Relaxed structures: P63/mmc Li3P(0001) on F-43m InP(111)B

4 cells of Li3P(0001) on 4 of InP(111)B, with [1-210] along [10-1]; the film is strained by −1.4% and −1.4% in the plane and +0.1% along its normal. The learned potential PET-MAD placed the film on the substrate, for up to three pairs of terminations. DFT then relaxed up to 6 Å on each side of the interface, with the rest of the substrate held and the rest of the film rigid, and the same atoms of each slab alone.

The interface (28 In, 72 Li and 52 P atoms), relaxed in r2SCAN+rVV10:
152
Lattice="8.3241 0 0 -4.162 7.2089 0 0 0 57.6" pbc="T T F"
In 4.173 2.575 6.868
In -2.222 5.916 6.867
In 2.248 5.921 6.866
P 0.015 0.289 6.983
P -1.818 3.456 6.983
P 1.844 3.461 6.979
P 0.013 7.205 7.051
In 0.009 0.018 9.571
In -2.058 3.595 9.571
In 2.071 3.595 9.569
In 0.01 7.208 9.661
P 4.169 4.805 10.44
P 2.083 1.206 10.459
P 6.259 1.204 10.46
P 0.007 4.796 10.459
In 2.081 1.202 13
In 6.243 1.202 13
In 0 4.806 13
In 4.162 4.806 13
P 0 2.403 13.849
P 4.162 2.403 13.849
P -2.081 6.007 13.849
P 2.081 6.007 13.849
In 0 2.403 16.398
In 4.162 2.403 16.398
In -2.081 6.007 16.398
In 2.081 6.007 16.398
P 0 0 17.247
P 4.162 0 17.247
P -2.081 3.604 17.247
P 2.081 3.604 17.247
In 0 0 19.796
In 4.162 0 19.796
In -2.081 3.604 19.796
In 2.081 3.604 19.796
P 2.081 1.202 20.646
P 6.243 1.202 20.646
P 0 4.806 20.646
P 4.162 4.806 20.646
In 2.081 1.202 23.194
In 6.243 1.202 23.194
In 0 4.806 23.194
In 4.162 4.806 23.194
P -0.003 2.401 24.04
P 4.167 2.4 24.041
P -2.08 6.007 24.012
P 2.081 6.011 24.041
In -2.088 6.013 26.534
In -0.054 2.382 26.588
In 4.2 2.379 26.59
In 2.071 6.065 26.59
P 2.075 3.607 27.372
P 4.153 0.002 27.601
P 8.321 0.001 27.593
P 6.236 3.611 27.597
Li 2.058 0.655 29.105
Li 6.275 1.222 29.064
Li -0.474 5.074 29.088
Li 4.617 5.089 29.107
In 2.085 3.596 29.932
Li 4.198 0.017 30.438
Li 8.289 0.014 30.488
Li 6.24 3.574 30.455
P -2.079 6.007 30.865
P 0.045 2.426 30.984
P 4.123 2.425 30.99
P 2.084 5.943 30.992
Li 2.094 1.069 31.913
Li -0.111 4.869 31.908
Li 4.285 4.859 31.917
Li 6.242 1.195 31.982
Li 2.082 3.616 32.639
Li -0.041 2.365 33.439
Li 4.21 2.367 33.443
Li -2.075 6.006 33.357
Li 2.088 6.061 33.443
P 2.086 1.237 34.621
P 6.248 1.194 34.628
Li -2.073 3.607 34.585
P 0.045 4.776 34.618
P 4.128 4.776 34.621
Li -4.144 7.194 34.598
Li -0.001 7.194 34.593
Li 2.089 3.594 35.123
Li 0.006 2.394 35.886
Li 4.168 2.394 35.886
Li -2.075 5.998 35.886
Li 2.087 5.998 35.886
Li 2.087 1.192 37.155
Li 6.25 1.192 37.155
Li 0.006 4.797 37.155
Li 4.168 4.797 37.155
P 0.006 2.394 38.405
P 4.168 2.394 38.405
Li -2.075 3.595 38.405
Li 2.087 3.595 38.405
P -2.075 5.998 38.405
P 2.087 5.998 38.405
Li -4.156 7.2 38.405
Li 0.006 7.2 38.405
Li 2.087 1.192 39.656
Li 6.25 1.192 39.656
Li 0.006 4.797 39.656
Li 4.168 4.797 39.656
Li 0.006 2.394 40.925
Li 4.168 2.394 40.925
Li -2.075 5.998 40.925
Li 2.087 5.998 40.925
P 2.087 1.192 42.175
P 6.249 1.192 42.175
Li -2.075 3.595 42.175
Li 2.087 3.595 42.175
P 0.006 4.797 42.175
P 4.168 4.797 42.175
Li -4.156 7.2 42.175
Li 0.006 7.2 42.175
Li 0.006 2.394 43.425
Li 4.168 2.394 43.425
Li -2.075 5.998 43.425
Li 2.087 5.998 43.425
Li 2.087 1.192 44.695
Li 6.25 1.192 44.695
Li 0.006 4.797 44.695
Li 4.168 4.797 44.695
P 0.006 2.394 45.945
P 4.168 2.394 45.945
Li -2.075 3.595 45.945
Li 2.087 3.595 45.945
P -2.075 5.998 45.945
P 2.087 5.998 45.945
Li -4.156 7.2 45.945
Li 0.006 7.2 45.945
Li 2.087 1.192 47.176
Li 6.249 1.192 47.176
Li 0.006 4.796 47.176
Li 4.168 4.796 47.176
Li 0.007 2.393 48.424
Li 4.168 2.393 48.424
Li -2.075 5.998 48.424
Li 2.088 5.998 48.424
Li -2.074 3.595 49.587
Li 2.088 3.595 49.587
Li -4.155 7.2 49.587
Li 0.007 7.2 49.587
P 2.087 1.192 49.702
P 6.249 1.192 49.702
P 0.006 4.796 49.702
P 4.168 4.796 49.702
Li 0.006 2.396 50.842
Li 4.168 2.396 50.842
Li -2.075 6 50.842
Li 2.087 6 50.842

The strained slab of P63/mmc Li3P(0001) alone (72 Li and 24 P atoms), relaxed in r2SCAN+rVV10:
96
Lattice="8.3241 0 0 -4.162 7.2089 0 0 0 34.56" pbc="T T F"
Li 2.087 1.193 6.707
Li 6.247 1.193 6.708
Li 0.005 4.797 6.707
Li 4.167 4.796 6.707
P 0.006 2.393 7.833
P 4.168 2.393 7.833
P -2.075 5.997 7.832
P 2.087 5.997 7.833
Li 2.084 3.597 7.933
Li 6.246 3.597 7.931
Li 0.003 7.201 7.931
Li 4.165 7.201 7.929
Li 2.085 1.194 9.131
Li 6.248 1.193 9.131
Li 0.005 4.797 9.131
Li 4.166 4.798 9.131
Li 0.004 2.394 10.378
Li 4.168 2.394 10.377
Li -2.076 5.999 10.376
Li 2.086 6 10.378
P 2.084 1.194 11.628
P 6.246 1.194 11.629
Li -2.074 3.595 11.628
Li 2.088 3.595 11.624
P 0.003 4.799 11.628
P 4.165 4.799 11.628
Li -4.155 7.199 11.628
Li 0.006 7.199 11.628
Li 0.005 2.396 12.865
Li 4.167 2.396 12.865
Li -2.076 6 12.865
Li 2.086 6 12.865
Li 2.086 1.194 14.134
Li 6.248 1.194 14.134
Li 0.005 4.798 14.134
Li 4.167 4.798 14.134
P 0.005 2.396 15.385
P 4.167 2.396 15.385
Li -2.076 3.597 15.385
Li 2.086 3.597 15.385
P -2.076 6 15.385
P 2.086 6 15.385
Li -4.157 7.201 15.385
Li 0.005 7.201 15.385
Li 2.086 1.194 16.635
Li 6.248 1.194 16.635
Li 0.005 4.798 16.635
Li 4.167 4.798 16.635
Li 0.005 2.396 17.904
Li 4.167 2.396 17.904
Li -2.076 6 17.904
Li 2.086 6 17.904
P 2.086 1.194 19.155
P 6.248 1.194 19.155
Li -2.076 3.597 19.155
Li 2.086 3.597 19.155
P 0.005 4.798 19.155
P 4.167 4.798 19.155
Li -4.157 7.201 19.155
Li 0.005 7.201 19.155
Li 0.005 2.396 20.405
Li 4.167 2.396 20.405
Li -2.076 6 20.405
Li 2.086 6 20.405
Li 2.086 1.194 21.674
Li 6.248 1.194 21.674
Li 0.005 4.798 21.674
Li 4.167 4.798 21.674
P 0.005 2.396 22.925
P 4.167 2.396 22.925
Li -2.076 3.597 22.925
Li 2.086 3.597 22.925
P -2.076 6 22.925
P 2.086 6 22.925
Li -4.157 7.201 22.925
Li 0.005 7.201 22.925
Li 2.085 1.193 24.156
Li 6.247 1.193 24.156
Li 0.004 4.798 24.156
Li 4.166 4.798 24.156
Li 0.005 2.395 25.403
Li 4.167 2.395 25.403
Li -2.076 5.999 25.403
Li 2.086 5.999 25.403
Li -2.076 3.597 26.566
Li 2.086 3.597 26.566
Li -4.157 7.202 26.566
Li 0.005 7.202 26.566
P 2.085 1.194 26.682
P 6.247 1.194 26.682
P 0.004 4.798 26.682
P 4.166 4.798 26.682
Li 0.004 2.397 27.821
Li 4.166 2.397 27.821
Li -2.077 6.002 27.821
Li 2.085 6.002 27.821

The interface (28 In, 72 Li and 52 P atoms), relaxed in r2SCAN+rVV10:
152
Lattice="8.3241 0 0 -4.162 7.2089 0 0 0 60.48" pbc="T T F"
P -2.079 6.01 7.562
In -2.077 3.839 9.131
In -3.952 7.098 9.137
In -0.203 7.091 9.138
P 6.247 1.202 9.72
In 2.088 3.614 10.022
P 2.087 1.191 10.312
P -0.014 4.817 10.311
P 4.189 4.822 10.312
In 6.242 1.203 12.5
In 2.081 1.203 12.837
In 0.002 4.806 12.836
In 4.161 4.806 12.838
P 0 2.403 13.597
P 4.162 2.403 13.597
P -2.081 6.007 13.597
P 2.081 6.007 13.597
In 0 2.403 16.146
In 4.162 2.403 16.146
In -2.081 6.007 16.146
In 2.081 6.007 16.146
P 0 0 16.995
P 4.162 0 16.995
P -2.081 3.604 16.995
P 2.081 3.604 16.995
In 0 0 19.544
In 4.162 0 19.544
In -2.081 3.604 19.544
In 2.081 3.604 19.544
P 2.081 1.202 20.393
P 6.243 1.202 20.393
P 0 4.806 20.393
P 4.162 4.806 20.393
In 2.081 1.202 22.942
In 6.243 1.202 22.942
In 0 4.806 22.942
In 4.162 4.806 22.942
P 0 2.403 23.792
P 4.162 2.403 23.792
P -2.081 6.007 23.792
P 2.081 6.007 23.792
In 4.159 2.461 26.302
In -0.031 2.44 26.354
In 2.06 6.019 26.355
In -2.053 6.057 26.359
P -0.007 0.021 27.246
P 4.188 0.092 27.243
P 2.078 3.605 27.206
P 6.212 3.65 27.232
Li 4.266 2.305 29.571
In -1.438 3.878 29.746
In 1.543 3.864 29.738
In -0.022 6.467 29.722
In 4.21 7.107 29.787
P 2.179 1.203 30.729
P 4.307 4.626 30.723
P 6.172 0.945 30.865
Li -0.017 2.422 31.624
Li 2.041 5.796 31.601
Li -1.968 5.962 31.653
Li 4.244 0.086 32.635
Li -2.074 3.642 32.699
Li 2.12 3.568 32.695
P 2.081 1.183 33.02
P 4.168 4.851 32.999
Li 0.007 0.015 33.108
P 6.318 1.272 33.102
P 0.038 4.858 33.119
Li 4.194 2.424 34.014
Li 0.031 2.571 34.2
Li -1.916 5.978 34.203
Li 1.982 5.997 34.202
Li 2.12 1.219 35.538
Li 4.205 4.803 35.528
Li 6.274 1.189 35.556
Li 0.042 4.826 35.565
Li 4.196 0.006 36.725
P 0.039 2.4 36.749
P 4.198 2.409 36.697
Li -2.043 3.613 36.712
Li 2.114 3.615 36.733
Li 0.035 0.007 36.779
P -2.053 6.02 36.751
P 2.129 6.014 36.76
Li 2.118 1.208 38.008
Li 6.28 1.208 38.008
Li 0.037 4.813 38.008
Li 4.199 4.813 38.008
Li 0.037 2.41 39.277
Li 4.199 2.41 39.277
Li -2.044 6.014 39.277
Li 2.118 6.014 39.277
Li 0.037 0.007 40.528
Li 4.199 0.007 40.528
P 2.118 1.208 40.528
P 6.28 1.208 40.528
Li -2.044 3.611 40.528
Li 2.118 3.611 40.528
P 0.037 4.813 40.528
P 4.199 4.813 40.528
Li 0.037 2.41 41.778
Li 4.199 2.41 41.778
Li -2.044 6.014 41.778
Li 2.118 6.014 41.778
Li 2.118 1.208 43.047
Li 6.28 1.208 43.047
Li 0.037 4.813 43.047
Li 4.199 4.813 43.047
Li 0.037 0.007 44.298
Li 4.199 0.007 44.298
P 0.037 2.41 44.298
P 4.199 2.41 44.298
Li -2.044 3.611 44.298
Li 2.118 3.611 44.298
P -2.044 6.014 44.298
P 2.118 6.014 44.298
Li 2.118 1.208 45.548
Li 6.28 1.208 45.548
Li 0.037 4.813 45.548
Li 4.199 4.813 45.548
Li 0.037 2.41 46.817
Li 4.199 2.41 46.817
Li -2.044 6.014 46.817
Li 2.118 6.014 46.817
Li 0.037 0.007 48.068
Li 4.199 0.007 48.068
P 2.118 1.208 48.068
P 6.28 1.208 48.068
Li -2.044 3.611 48.068
Li 2.118 3.611 48.068
P 0.037 4.813 48.068
P 4.199 4.813 48.068
Li 0.036 2.41 49.299
Li 4.198 2.41 49.299
Li -2.045 6.014 49.299
Li 2.117 6.014 49.299
Li 2.117 1.208 50.546
Li 6.279 1.208 50.546
Li 0.036 4.812 50.546
Li 4.198 4.812 50.546
Li 0.037 0.007 51.709
Li 4.199 0.007 51.709
Li -2.044 3.611 51.709
Li 2.118 3.611 51.709
P 0.036 2.41 51.825
P 4.198 2.41 51.825
P -2.045 6.014 51.825
P 2.117 6.014 51.825
Li 2.119 1.21 52.964
Li 6.281 1.21 52.964
Li 0.038 4.814 52.964
Li 4.2 4.814 52.964
